Relaxed crystal structures

Cs2CrH5 (P4/mmm), relaxed in r2SCAN+rVV10:
{"group": "P4/mmm", "cell": {"a": 6.586, "c": 3.754}, "sites": [["Cs", "2e", 0, 0.5, 0.5], ["Cr", "1a", 0, 0, 0], ["H", "1b", 0, 0, 0.5], ["H", "4j", 0.1868, 0.1868, 0]]}

Ni(C2H3N)2Br2·4H2O (P21/c), relaxed in r2SCAN+rVV10:
{"group": "P2_1/c", "cell": {"a": 6.899, "b": 12.156, "c": 7.754, "beta": 112.02}, "sites": [["N", "4e", 0.1404, 0.0874, 0.8612], ["H", "4e", 0.1415, 0.6978, 0.4696], ["H", "4e", 0.1401, 0.6304, 0.301], ["H", "4e", 0.1898, 0.1296, 0.4825], ["H", "4e", 0.2725, 0.5527, 0.8357], ["H", "4e", 0.2436, 0.2566, 0.6063], ["H", "4e", 0.3848, 0.0351, 0.2573], ["H", "4e", 0.4406, 0.1539, 0.6608], ["Ni", "2a", 0, 0, 0], ["C", "4e", 0.1995, 0.1231, 0.7524], ["C", "4e", 0.2731, 0.1683, 0.6172], ["O", "4e", 0.0601, 0.642, 0.3808], ["O", "4e", 0.2775, 0.5223, 0.7202], ["Br", "4e", 0.319, 0.6407, 0.1081]]}

VCl3·6H2O (P21/c), relaxed in r2SCAN+rVV10:
{"group": "P2_1/c", "cell": {"a": 6.438, "b": 6.235, "c": 11.554, "beta": 97.61}, "sites": [["V", "2a", 0, 0, 0], ["O", "4e", 0.0865, 0.2264, 0.4307], ["O", "4e", 0.1787, 0.6614, 0.4015], ["O", "4e", 0.2054, 0.4995, 0.1972], ["H", "4e", 0.0115, 0.6293, 0.1182], ["H", "4e", 0.1989, 0.6012, 0.3234], ["H", "4e", 0.2076, 0.1579, 0.6942], ["H", "4e", 0.2241, 0.158, 0.451], ["H", "4e", 0.3056, 0.7381, 0.4345], ["H", "4e", 0.3308, 0.5414, 0.1639], ["Cl", "2d", 0.5, 0, 0.5], ["Cl", "4e", 0.2825, 0.0138, 0.1555]]}

VCl3·6H2O (R-3c), relaxed in r2SCAN+rVV10:
{"group": "R-3c", "cell": {"a": 12.194, "c": 11.162}, "sites": [["V", "6b", 0, 0, 0], ["Cl", "18e", 0.2771, 0, 0.25], ["O", "36f", 0.0399, 0.8907, 0.1027], ["H", "36f", 0.1201, 0.9247, 0.1485], ["H", "36f", 0.9991, 0.7974, 0.0992]]}

NaCaMnH6 (F-43m), relaxed in r2SCAN+rVV10:
{"group": "F-43m", "cell": {"a": 7.094}, "sites": [["Na", "4a", 0, 0, 0], ["Ca", "4b", 0.5, 0.5, 0.5], ["Mn", "4c", 0.25, 0.25, 0.25], ["H", "24g", 0.0192, 0.25, 0.25]]}

Eu2H3I (P-3m1), relaxed in r2SCAN+rVV10:
{"group": "P-3m1", "cell": {"a": 4.101, "c": 7.426}, "sites": [["Eu", "2d", "1/3", "2/3", 0.1785], ["H", "1a", 0, 0, 0], ["H", "2d", "1/3", "2/3", 0.8578], ["I", "1b", 0, 0, 0.5]]}

Rb2MnH6 (Fm-3m), relaxed in r2SCAN+rVV10:
{"group": "Fm-3m", "cell": {"a": 8.431}, "sites": [["Rb", "8c", 0.25, 0.25, 0.25], ["Mn", "4a", 0, 0, 0], ["H", "24e", 0.1952, 0, 0]]}
